Relaxed structures from a DFT study of a Si dangling bond (backed by two Si and one O) near the interface of SiO2 on Si(001) (model 3)

They can include metastable forms and reference structures, such as a clean host or a free molecule. Learned potentials proposed many of the starting structures, and made any amorphous part.

A reaction's end (H7O70Si133, net moment 1 μB), relaxed in r2SCAN:
210
Lattice="10.8886 0 0 0 10.8886 0 0.5359 0.1607 30.0152" pbc="T T T"
O 2.821 8.199 0.143
O 8.341 2.707 0.229
Si 4.42 4.133 0.645
Si 1.676 7.115 0.638
Si 3.945 9.31 0.636
Si 7.278 1.56 0.789
Si 7.443 7.392 0.797
Si 9.131 9.09 0.772
Si 1.137 1.185 0.918
Si 9.421 3.768 0.891
Si 2.814 5.405 1.857
Si 2.858 0.028 1.983
Si 5.679 2.758 2.034
Si 8.326 5.532 1.969
Si 0.085 8.207 1.978
Si 5.565 8.213 1.962
Si 8.293 10.834 2.118
Si 10.832 2.593 2.309
Si 4.228 1.399 3.342
Si 1.483 4.069 3.339
Si 4.211 6.762 3.278
Si 6.975 4.166 3.389
Si 9.715 6.79 3.39
Si 1.444 9.57 3.356
Si 6.827 9.564 3.429
Si 9.549 1.228 3.62
Si 2.841 8.15 4.63
Si 2.852 2.735 4.699
Si 0.154 5.423 4.736
Si 5.551 5.468 4.716
Si 8.274 8.165 4.68
Si 5.519 0.044 4.769
Si 8.235 2.748 4.786
Si 0.139 10.832 4.837
Si 1.497 1.372 6.097
Si 6.881 1.394 6.135
Si 4.203 4.096 6.077
Si 9.664 4.071 6.099
Si 1.509 6.811 6.064
Si 6.926 6.823 6.076
Si 4.16 9.514 6.06
Si 9.618 9.479 6.119
Si 8.287 5.441 7.422
Si 2.854 5.458 7.439
Si 11.007 8.133 7.436
Si 5.55 8.183 7.423
Si 2.828 10.879 7.439
Si 8.274 10.896 7.443
Si 5.536 2.75 7.468
Si 11.015 2.714 7.457
Si 4.179 1.37 8.79
Si 9.64 1.357 8.822
Si 1.495 4.08 8.798
Si 6.933 4.094 8.808
Si 4.211 6.82 8.814
Si 9.654 6.778 8.795
Si 1.459 9.518 8.795
Si 6.899 9.546 8.8
Si 8.274 8.151 10.112
Si 5.534 10.928 10.149
Si 2.852 2.726 10.167
Si 8.278 2.73 10.184
Si 11.015 5.419 10.152
Si 5.585 5.456 10.168
Si 2.831 8.183 10.166
Si 11.003 10.873 10.171
Si 1.499 1.352 11.516
Si 6.866 1.395 11.539
Si 4.233 4.087 11.53
Si 9.665 4.083 11.542
Si 1.491 6.77 11.509
Si 6.95 6.814 11.529
Si 9.61 9.492 11.487
Si 4.178 9.585 11.518
Si 10.95 8.085 12.822
Si 5.568 8.221 12.813
Si 8.203 10.841 12.805
Si 11.044 2.706 12.863
Si 2.897 5.45 12.886
Si 8.312 5.452 12.915
Si 2.839 10.924 12.944
Si 5.553 2.772 12.98
Si 9.583 1.309 14.071
Si 1.42 9.432 14.124
Si 1.554 4.055 14.225
Si 4.27 6.891 14.203
Si 6.959 4.157 14.341
Si 9.656 6.791 14.325
Si 6.876 9.524 14.255
Si 4.193 1.409 14.378
Si 10.875 10.749 15.384
Si 8.365 2.675 15.535
Si 2.805 8.175 15.522
Si 11.094 5.392 15.59
Si 5.756 5.758 15.65
Si 8.26 8.196 15.639
Si 5.572 10.903 15.678
Si 3.04 2.976 15.754
O 1.061 0.882 16.09
Si 10.102 3.646 16.781
Si 7.256 1.15 16.932
Si 4.209 4.631 16.867
Si 1.782 6.563 16.893
Si 3.996 9.627 16.895
Si 9.397 9.759 16.91
Si 0.816 2.007 17.229
O 2.331 2.606 17.249
Si 6.914 7.128 17.25
O 3.006 5.61 17.433
O 8.34 10.909 17.444
H 3.09 10.555 17.631
O 5.003 4.005 18.147
O 6.739 1.989 18.239
H 9.711 4.02 18.153
O 1.067 7.21 18.209
O 9.981 8.998 18.246
Si 5.388 8.535 18.378
O 11.19 1.208 18.543
Si 6.301 3.405 18.886
O 7.55 4.451 18.903
O 9.553 6.437 18.965
Si 10.61 7.678 18.958
Si 7.976 6.017 19.131
O 6.007 9.815 19.235
O 4.8 7.51 19.536
Si 10.918 1.23 20.129
O 5.838 3.14 20.399
O 9.33 1.173 20.505
O 11.038 8.119 20.459
O 4.673 0.789 20.733
O 0.669 2.598 20.673
O 7.711 6.292 20.731
Si 5.664 10.403 20.71
O 0.701 10.77 20.746
O 3.255 2.947 21.044
Si 4.582 7.673 21.137
Si 4.722 2.33 21.233
O 1.596 4.969 21.388
Si 10.938 9.433 21.396
O 7.042 10.894 21.376
O 3.051 7.271 21.472
O 4.929 9.209 21.536
Si 8.6 0.251 21.631
Si 1.776 3.348 21.567
O 9.36 9.71 21.664
O 5.53 6.699 22.007
Si 7.014 6.093 22.183
Si 2.342 6.078 22.298
O 6.961 4.538 22.664
O 5.229 2.47 22.77
O 0.803 9.17 22.795
O 8.755 0.971 23.065
O 1.491 2.855 23.079
O 3.491 5.248 23.087
O 1.371 6.696 23.428
O 7.746 6.921 23.374
Si 6.195 3.463 23.613
H 1.919 3.305 23.814
Si 0.69 8.061 23.958
O 10.046 7.736 24.266
Si 8.112 1.2 24.518
O 7.211 2.547 24.479
Si 3.919 5.13 24.626
O 5.293 4.294 24.676
Si 8.616 7.189 24.708
O 7.227 10.783 24.943
O 2.687 4.301 25.3
O 4.1 6.579 25.303
O 1.379 8.607 25.299
O 9.347 1.426 25.543
O 8.79 5.791 25.534
O 7.972 8.326 25.679
O 5.462 8.834 25.739
Si 6.921 9.533 25.936
H 2.847 10.581 25.899
O 0.796 2.674 26.187
Si 4.575 7.651 26.421
Si 2.164 9.411 26.461
Si 2.077 3.564 26.596
Si 10.191 2.21 26.666
O 9.392 3.584 27.02
Si 9.025 5.168 27.008
O 3.27 8.364 27.064
O 3.252 2.626 27.194
O 5.45 4.132 27.4
O 6.978 10.143 27.444
O 5.437 6.815 27.524
O 1.12 9.922 27.594
O 5.458 1.428 27.747
O 1.707 4.696 27.69
O 10.254 5.974 27.725
O 10.402 1.169 27.899
Si 4.679 2.816 27.917
O 7.682 5.399 27.864
Si 6.097 5.456 28.108
Si 6.208 0.193 28.514
Si 0.637 5.505 28.599
Si 11.033 10.727 28.602
O 9.909 9.726 29.198
O 1.411 6.716 29.31
O 5.118 10.186 29.307
H 7.678 7.32 29.379
O 7.263 0.898 29.498
O 4.347 3.167 29.511
H 3.025 2.905 29.658
H 1.359 3.32 29.712
O 11.027 4.383 29.687
O 5.795 5.337 29.699
O 2.036 2.583 29.75
O 0.968 0.285 29.928

A reaction's end (H7O70Si133, net moment 1 μB), relaxed in r2SCAN:
210
Lattice="10.8886 0 0 0 10.8886 0 0.5359 0.1607 30.0152" pbc="T T T"
O 2.862 8.184 0.171
O 8.355 2.722 0.286
Si 1.165 0.834 0.482
Si 4.401 4.126 0.629
Si 1.684 7.115 0.607
Si 3.96 9.319 0.656
Si 7.288 1.571 0.796
Si 7.477 7.44 0.79
Si 9.203 9.147 0.788
Si 9.403 3.852 0.88
H 10.7 0.671 1.073
Si 2.84 5.44 1.866
Si 2.796 0.015 1.968
Si 5.668 2.77 2.041
Si 8.28 5.564 2.013
Si 0.115 8.198 2.003
Si 5.602 8.246 1.983
Si 8.327 10.876 2.144
Si 10.834 2.851 2.384
Si 4.189 1.411 3.311
Si 4.234 6.794 3.289
Si 1.52 4.182 3.402
Si 6.949 4.179 3.419
Si 9.705 6.81 3.413
Si 1.454 9.567 3.384
Si 6.852 9.607 3.448
Si 9.621 1.316 3.583
Si 2.857 2.765 4.721
Si 2.855 8.171 4.675
Si 8.281 8.199 4.726
Si 5.506 0.08 4.772
Si 8.263 2.772 4.803
Si 0.163 5.493 4.801
Si 5.545 5.485 4.755
Si 0.146 10.871 4.841
Si 1.501 1.399 6.116
Si 6.88 1.424 6.144
Si 4.199 4.119 6.114
Si 9.673 4.106 6.127
Si 6.927 6.843 6.105
Si 1.513 6.866 6.127
Si 4.173 9.547 6.087
Si 9.626 9.53 6.143
Si 11.017 2.736 7.487
Si 5.543 2.776 7.499
Si 2.848 5.48 7.483
Si 8.291 5.467 7.459
Si 5.554 8.206 7.458
Si 11.009 8.19 7.484
Si 2.833 10.909 7.468
Si 8.265 10.926 7.473
Si 4.184 1.394 8.819
Si 1.492 4.097 8.834
Si 6.936 4.118 8.841
Si 4.213 6.841 8.847
Si 9.659 6.809 8.824
Si 1.466 9.558 8.839
Si 6.902 9.568 8.832
Si 9.638 1.381 8.851
Si 8.275 8.171 10.146
Si 5.534 0.057 10.178
Si 2.853 2.744 10.201
Si 8.278 2.75 10.216
Si 11.012 5.439 10.18
Si 5.585 5.474 10.202
Si 2.831 8.203 10.198
Si 11.001 10.902 10.208
Si 1.5 1.371 11.55
Si 1.492 6.783 11.536
Si 9.612 9.51 11.518
Si 4.18 9.601 11.547
Si 6.865 1.41 11.565
Si 4.234 4.102 11.562
Si 9.665 4.101 11.571
Si 6.951 6.829 11.558
Si 10.949 8.094 12.846
Si 5.566 8.232 12.838
Si 8.197 10.853 12.831
Si 11.042 2.721 12.891
Si 2.894 5.461 12.914
Si 8.309 5.463 12.943
Si 5.551 2.78 13.007
Si 2.837 10.934 12.971
Si 9.579 1.32 14.091
Si 1.422 9.435 14.144
Si 4.269 6.899 14.226
Si 1.553 4.062 14.252
Si 9.656 6.798 14.348
Si 6.873 9.53 14.276
Si 4.191 1.414 14.404
Si 6.958 4.161 14.363
Si 10.874 10.753 15.393
Si 2.805 8.181 15.544
Si 8.363 2.681 15.559
Si 11.09 5.394 15.613
Si 5.752 5.756 15.665
Si 8.257 8.199 15.653
Si 5.566 10.902 15.7
Si 3.035 2.975 15.781
O 1.067 0.896 16.075
Si 10.102 3.647 16.805
Si 7.252 1.147 16.944
Si 4.207 4.63 16.887
Si 1.782 6.563 16.906
Si 3.997 9.625 16.924
Si 9.397 9.762 16.92
Si 0.81 1.998 17.235
O 2.325 2.599 17.273
Si 6.913 7.117 17.256
O 3.005 5.612 17.447
O 8.339 10.909 17.453
H 3.091 10.553 17.66
O 6.726 1.978 18.248
O 4.998 4.003 18.164
H 9.719 4.01 18.181
O 1.062 7.209 18.215
O 9.973 8.987 18.248
Si 5.392 8.511 18.392
O 11.158 1.163 18.514
Si 6.294 3.394 18.899
O 7.545 4.435 18.904
O 9.543 6.417 18.945
Si 10.595 7.66 18.954
Si 7.969 6 19.135
O 6.035 9.778 19.245
O 4.807 7.482 19.543
Si 10.901 1.194 20.106
O 5.835 3.119 20.407
O 9.318 1.159 20.497
O 11.007 8.086 20.456
O 0.676 2.557 20.623
O 4.682 0.749 20.711
O 7.707 6.279 20.73
Si 5.674 10.369 20.715
O 0.681 10.733 20.72
O 3.257 2.857 21.052
Si 4.583 7.644 21.147
Si 4.735 2.28 21.236
O 1.681 4.917 21.215
Si 10.907 9.408 21.379
O 7.033 10.889 21.388
Si 1.78 3.313 21.512
O 3.046 7.262 21.465
O 4.941 9.178 21.543
Si 8.591 0.244 21.634
O 9.332 9.694 21.644
O 5.524 6.663 22.015
Si 2.306 6.029 22.204
Si 7.019 6.077 22.191
O 6.966 4.522 22.669
O 5.25 2.426 22.766
O 0.756 9.135 22.777
O 1.426 2.914 23.035
O 8.752 0.964 23.063
O 3.415 5.253 23.097
O 1.145 6.565 23.177
O 7.769 6.925 23.355
Si 6.19 3.443 23.612
H 1.854 3.347 23.78
Si 0.664 7.943 23.859
O 10.051 7.738 24.361
Si 8.112 1.195 24.521
O 7.205 2.538 24.486
O 5.258 4.271 24.644
Si 3.896 5.128 24.624
Si 8.6 7.173 24.724
O 7.231 10.774 24.946
O 1.635 8.31 25.072
O 2.678 4.325 25.337
O 4.153 6.572 25.284
O 9.351 1.436 25.528
O 8.721 5.751 25.515
O 7.935 8.305 25.687
O 5.44 8.853 25.778
H 2.752 10.474 25.837
Si 6.909 9.534 25.95
O 0.796 2.7 26.157
Si 2.119 9.234 26.301
Si 4.577 7.633 26.431
Si 2.063 3.578 26.63
Si 10.212 2.202 26.653
O 9.403 3.569 27.04
Si 9.033 5.157 26.994
O 3.243 8.311 27.064
O 3.224 2.623 27.225
O 0.783 9.609 27.151
O 5.431 4.119 27.427
O 5.45 6.804 27.531
O 6.985 10.164 27.452
O 10.288 6.019 27.589
O 1.688 4.697 27.726
O 10.47 1.092 27.819
O 5.432 1.436 27.796
O 7.698 5.382 27.881
Si 4.632 2.82 27.976
Si 6.106 5.438 28.112
Si 11.164 10.59 28.334
Si 6.213 0.209 28.527
Si 0.609 5.551 28.572
O 1.63 10.901 29.181
O 1.419 6.765 29.273
O 10.092 9.809 29.267
O 5.155 10.183 29.342
H 7.709 7.353 29.376
O 7.287 0.907 29.507
O 4.316 3.17 29.554
O 10.802 4.623 29.675
O 5.801 5.338 29.711
H 2.706 2.862 29.8
O 1.804 2.526 29.948

A reaction's end (H7O70Si133, net moment 1 μB), relaxed in r2SCAN:
210
Lattice="10.8886 0 0 0 10.8886 0 0.5359 0.1607 30.0152" pbc="T T T"
O 2.794 8.188 0.133
O 8.269 2.682 0.249
H 1.321 3.95 0.5
Si 1.639 7.09 0.581
Si 3.927 9.286 0.622
Si 4.421 4.087 0.661
Si 1.397 1.236 0.805
Si 7.199 1.542 0.769
Si 9.369 3.788 0.768
Si 7.485 7.38 0.763
Si 9.18 9.12 0.759
Si 2.878 5.452 1.871
Si 5.596 8.204 1.931
Si 8.318 5.512 1.987
Si 0.107 8.196 1.985
Si 2.866 10.847 2.049
Si 0.049 2.638 2.109
Si 5.683 2.759 2.095
Si 8.288 10.844 2.087
Si 1.506 4.099 3.306
Si 4.244 6.789 3.297
Si 4.236 1.377 3.362
Si 6.982 4.167 3.427
Si 9.719 6.785 3.387
Si 1.459 9.53 3.397
Si 6.844 9.563 3.412
Si 9.63 1.292 3.483
Si 2.851 2.738 4.697
Si 0.173 5.427 4.739
Si 5.563 5.475 4.747
Si 2.865 8.144 4.684
Si 8.281 8.165 4.696
Si 5.545 0.034 4.786
Si 8.304 2.744 4.768
Si 0.138 10.866 4.803
Si 1.5 1.378 6.097
Si 6.93 1.391 6.121
Si 4.207 4.094 6.085
Si 9.693 4.076 6.11
Si 1.528 6.798 6.088
Si 6.939 6.826 6.101
Si 4.184 9.52 6.091
Si 9.633 9.505 6.107
Si 8.308 5.443 7.439
Si 0.135 8.149 7.435
Si 0.144 2.716 7.479
Si 5.568 2.748 7.46
Si 2.867 5.446 7.47
Si 5.567 8.184 7.457
Si 2.84 10.891 7.452
Si 8.293 10.897 7.464
Si 4.203 1.377 8.793
Si 9.657 1.359 8.841
Si 1.509 4.075 8.825
Si 6.948 4.096 8.818
Si 4.224 6.817 8.837
Si 9.674 6.79 8.8
Si 1.475 9.524 8.807
Si 6.916 9.551 8.823
Si 8.292 8.152 10.129
Si 2.876 2.725 10.184
Si 8.291 2.732 10.199
Si 11.028 5.427 10.165
Si 5.6 5.453 10.185
Si 2.842 8.185 10.182
Si 5.547 10.933 10.164
Si 11.02 10.875 10.188
Si 1.52 1.351 11.529
Si 4.248 4.088 11.549
Si 1.502 6.773 11.526
Si 6.966 6.814 11.542
Si 9.625 9.494 11.502
Si 4.191 9.588 11.531
Si 6.877 1.4 11.554
Si 9.678 4.089 11.554
Si 10.96 8.086 12.839
Si 5.582 8.222 12.822
Si 8.214 10.844 12.815
Si 11.061 2.709 12.87
Si 2.908 5.451 12.9
Si 8.324 5.453 12.931
Si 5.566 2.775 12.997
Si 2.852 10.923 12.959
Si 9.598 1.313 14.074
Si 1.431 9.432 14.135
Si 1.565 4.055 14.239
Si 4.282 6.891 14.211
Si 9.664 6.791 14.342
Si 6.889 9.527 14.261
Si 4.204 1.411 14.391
Si 6.971 4.16 14.355
Si 10.885 10.751 15.391
Si 8.382 2.676 15.54
Si 2.817 8.175 15.526
Si 11.103 5.39 15.602
Si 8.264 8.199 15.649
Si 5.764 5.76 15.66
Si 5.584 10.904 15.683
Si 3.049 2.973 15.771
O 1.07 0.887 16.093
Si 10.114 3.644 16.796
Si 7.269 1.151 16.931
Si 4.22 4.629 16.88
Si 1.795 6.563 16.896
Si 3.999 9.637 16.893
Si 9.406 9.761 16.916
Si 0.823 2.002 17.244
O 2.339 2.601 17.263
Si 6.906 7.141 17.256
O 3.015 5.609 17.437
O 8.348 10.908 17.448
H 3.089 10.572 17.613
O 6.751 1.998 18.228
O 5.011 4.01 18.162
H 9.714 4.015 18.165
O 1.08 7.217 18.205
O 9.993 8.999 18.247
Si 5.367 8.542 18.39
O 11.187 1.195 18.546
Si 6.314 3.407 18.892
O 7.556 4.461 18.905
O 9.561 6.432 18.928
Si 10.618 7.672 18.952
Si 7.982 6.029 19.114
O 5.979 9.818 19.252
O 4.746 7.517 19.525
Si 10.918 1.207 20.137
O 5.864 3.113 20.399
O 9.33 1.148 20.511
O 11.038 8.095 20.455
O 0.674 2.573 20.679
O 7.715 6.35 20.698
Si 5.652 10.385 20.743
O 0.704 10.743 20.738
O 4.679 0.782 20.798
O 3.271 2.951 21.002
Si 4.547 7.65 21.134
Si 4.733 2.34 21.246
O 1.591 4.933 21.404
Si 10.942 9.408 21.395
O 7.044 10.855 21.389
O 3.025 7.241 21.492
O 4.913 9.18 21.549
Si 8.602 0.221 21.639
Si 1.795 3.316 21.564
O 9.363 9.683 21.658
O 5.503 6.648 21.958
Si 7.016 6.122 22.148
Si 2.323 6.044 22.325
O 7.029 4.561 22.608
O 5.218 2.552 22.781
O 0.807 9.139 22.788
O 8.756 0.935 23.073
O 1.551 2.782 23.067
O 3.468 5.226 23.127
O 7.7 7.004 23.323
O 1.322 6.655 23.429
Si 6.242 3.525 23.586
H 2.066 3.139 23.798
Si 0.663 8.032 23.955
O 10.012 7.739 24.253
O 7.234 2.577 24.433
Si 8.083 1.201 24.509
O 5.406 4.42 24.648
Si 3.948 5.1 24.654
Si 8.56 7.235 24.677
O 7.141 10.819 24.921
O 2.855 4.089 25.315
O 1.372 8.571 25.282
O 4.001 6.548 25.355
O 8.652 5.823 25.476
O 9.297 1.415 25.554
O 7.944 8.391 25.643
O 5.42 8.8 25.716
H 2.845 10.567 25.801
Si 6.852 9.557 25.91
O 0.772 2.644 26.112
Si 4.521 7.643 26.434
Si 2.146 9.429 26.408
Si 10.156 2.256 26.625
Si 1.987 3.6 26.582
O 9.39 3.658 26.921
Si 8.95 5.229 26.956
O 3.24 8.405 27.072
O 1.431 4.904 27.335
O 5.246 4.125 27.427
O 6.885 10.177 27.417
O 2.992 2.739 27.543
O 5.376 6.811 27.542
O 1.077 9.999 27.483
O 10.113 6.149 27.635
O 5.265 1.401 27.679
O 7.575 5.327 27.802
O 10.358 1.248 27.891
Si 4.542 2.799 28.049
Si 6 5.416 28.095
Si 6.087 0.226 28.469
Si 0.509 5.582 28.491
Si 11.081 10.832 28.545
H 2.403 3.502 29.248
O 10.006 9.828 29.233
O 1.284 6.774 29.281
H 7.731 7.282 29.349
O 5.051 10.184 29.296
O 7.125 0.958 29.462
O 10.634 4.523 29.457
O 1.155 0.445 29.743
O 4.54 2.994 29.659
O 2.281 4.359 29.683
O 5.757 5.32 29.702

A reaction's end (H7O70Si133, net moment 1 μB), relaxed in r2SCAN:
210
Lattice="10.8886 0 0 0 10.8886 0 0.5359 0.1607 30.0152" pbc="T T T"
O 0.252 0.044 0.018
O 2.815 8.232 0.122
O 8.327 2.708 0.24
H 1.773 4.421 0.542
Si 1.652 7.147 0.548
Si 4.479 4.094 0.558
Si 3.943 9.338 0.607
Si 1.169 1.21 0.705
Si 9.119 9.067 0.737
Si 7.278 1.549 0.772
Si 9.414 3.811 0.819
Si 7.43 7.366 0.786
Si 2.624 5.201 1.56
Si 2.813 0.039 1.938
Si 5.56 8.214 1.938
Si 5.682 2.748 2.034
Si 8.295 5.512 1.991
Si 0.08 8.197 1.958
Si 8.305 10.823 2.093
Si 10.908 2.629 2.167
Si 4.208 1.385 3.307
Si 1.477 4.066 3.334
Si 4.228 6.797 3.286
Si 1.44 9.571 3.328
Si 6.956 4.155 3.401
Si 9.709 6.783 3.376
Si 6.832 9.566 3.408
Si 9.609 1.271 3.508
Si 2.825 8.157 4.632
Si 2.854 2.735 4.694
Si 0.159 5.43 4.737
Si 5.537 5.464 4.722
Si 8.272 8.165 4.686
Si 5.514 0.043 4.753
Si 8.27 2.731 4.76
Si 0.133 10.854 4.802
Si 1.495 1.372 6.088
Si 6.895 1.389 6.112
Si 4.195 4.094 6.083
Si 9.67 4.07 6.093
Si 1.505 6.815 6.07
Si 6.923 6.821 6.079
Si 4.162 9.519 6.058
Si 9.621 9.5 6.104
Si 8.29 5.438 7.427
Si 11.005 8.148 7.437
Si 5.547 8.182 7.43
Si 2.827 10.884 7.442
Si 8.272 10.896 7.449
Si 5.55 2.748 7.46
Si 11.017 2.712 7.462
Si 2.847 5.457 7.451
Si 4.186 1.373 8.789
Si 9.639 1.358 8.828
Si 1.491 4.079 8.808
Si 6.935 4.093 8.813
Si 4.209 6.819 8.822
Si 9.655 6.785 8.795
Si 1.46 9.524 8.802
Si 6.897 9.546 8.806
Si 8.273 8.15 10.121
Si 2.856 2.727 10.174
Si 8.279 2.73 10.193
Si 11.012 5.423 10.159
Si 5.584 5.455 10.175
Si 2.829 8.184 10.175
Si 5.534 10.929 10.156
Si 11.003 10.875 10.18
Si 1.501 1.353 11.523
Si 6.866 1.395 11.547
Si 4.233 4.087 11.54
Si 1.489 6.771 11.517
Si 6.949 6.813 11.538
Si 9.61 9.493 11.495
Si 4.177 9.586 11.526
Si 9.663 4.086 11.55
Si 10.948 8.085 12.831
Si 5.566 8.221 12.821
Si 8.202 10.842 12.814
Si 11.043 2.707 12.87
Si 2.895 5.451 12.894
Si 8.309 5.451 12.926
Si 5.553 2.772 12.988
Si 2.837 10.923 12.952
Si 9.582 1.311 14.081
Si 1.417 9.432 14.133
Si 1.551 4.056 14.234
Si 4.266 6.891 14.212
Si 9.655 6.79 14.335
Si 6.877 9.523 14.261
Si 4.192 1.41 14.384
Si 6.957 4.157 14.352
Si 10.873 10.748 15.395
Si 8.364 2.675 15.549
Si 2.8 8.175 15.53
Si 11.092 5.39 15.601
Si 8.259 8.194 15.647
Si 5.753 5.759 15.657
Si 5.571 10.903 15.681
Si 3.038 2.976 15.76
O 1.061 0.882 16.096
Si 10.105 3.642 16.794
Si 7.251 1.147 16.941
Si 4.205 4.631 16.873
Si 1.776 6.565 16.907
Si 3.994 9.63 16.896
Si 9.396 9.757 16.921
Si 0.819 2.001 17.244
O 2.333 2.603 17.253
Si 6.911 7.126 17.255
O 3.001 5.61 17.438
O 8.338 10.907 17.448
H 3.089 10.56 17.628
O 4.997 3.998 18.146
O 6.726 1.98 18.246
H 9.719 4.021 18.166
O 1.06 7.208 18.221
O 9.979 8.995 18.254
Si 5.385 8.536 18.377
O 11.197 1.2 18.554
Si 6.295 3.401 18.89
O 7.549 4.44 18.878
O 9.545 6.437 18.97
Si 10.604 7.676 18.975
Si 7.971 6.004 19.132
O 6.007 9.815 19.226
O 4.785 7.512 19.523
Si 10.922 1.223 20.144
O 5.835 3.152 20.403
O 9.332 1.165 20.505
O 11.027 8.118 20.474
O 4.678 0.797 20.712
O 0.676 2.59 20.683
O 7.691 6.258 20.725
Si 5.66 10.405 20.703
O 0.703 10.761 20.758
O 3.255 2.948 21.056
Si 4.564 7.677 21.127
Si 4.723 2.33 21.238
O 1.586 4.966 21.4
Si 10.937 9.43 21.42
O 7.042 10.883 21.367
O 3.035 7.269 21.456
O 4.91 9.215 21.519
Si 8.596 0.253 21.639
Si 1.775 3.347 21.586
O 9.36 9.714 21.685
O 5.515 6.705 21.989
Si 6.99 6.087 22.183
Si 2.341 6.079 22.302
O 6.923 4.546 22.697
O 5.242 2.444 22.769
O 0.804 9.167 22.816
O 8.738 0.99 23.06
O 1.491 2.852 23.094
O 3.499 5.251 23.078
O 7.739 6.947 23.335
O 1.391 6.703 23.443
Si 6.173 3.449 23.639
H 1.861 3.331 23.844
Si 0.693 8.055 23.983
O 10.049 7.706 24.256
Si 8.123 1.209 24.531
O 7.203 2.545 24.5
Si 3.884 5.122 24.631
O 5.231 4.243 24.693
Si 8.608 7.17 24.679
O 7.256 10.779 24.958
O 2.606 4.356 25.29
O 4.12 6.572 25.294
O 1.362 8.605 25.331
O 9.381 1.442 25.523
O 8.735 5.743 25.458
O 7.981 8.304 25.662
O 5.475 8.831 25.736
Si 6.941 9.517 25.934
H 2.843 10.568 25.93
O 0.837 2.651 26.248
Si 4.598 7.637 26.416
Si 2.169 9.395 26.493
Si 2.11 3.573 26.624
Si 10.214 2.201 26.679
Si 9.08 5.175 26.938
O 9.406 3.581 27.001
O 3.387 2.698 27.073
O 3.29 8.344 27.067
O 5.621 4.111 27.374
O 10.376 6.005 27.478
O 5.481 6.798 27.504
O 7.011 10.101 27.452
O 1.143 9.904 27.649
O 5.516 1.401 27.66
O 1.772 4.687 27.742
O 10.359 1.119 27.889
Si 4.779 2.818 27.863
O 7.79 5.472 27.867
Si 6.196 5.458 28.083
Si 6.228 0.187 28.477
Si 0.643 5.543 28.524
Si 10.992 10.691 28.611
O 1.376 6.81 29.215
O 9.857 9.652 29.151
O 5.127 10.2 29.286
O 2.075 2.233 29.393
H 7.679 7.321 29.366
O 7.262 0.896 29.486
H 2.848 2.811 29.476
O 4.497 3.126 29.453
O 10.779 4.6 29.588
O 5.877 5.341 29.679
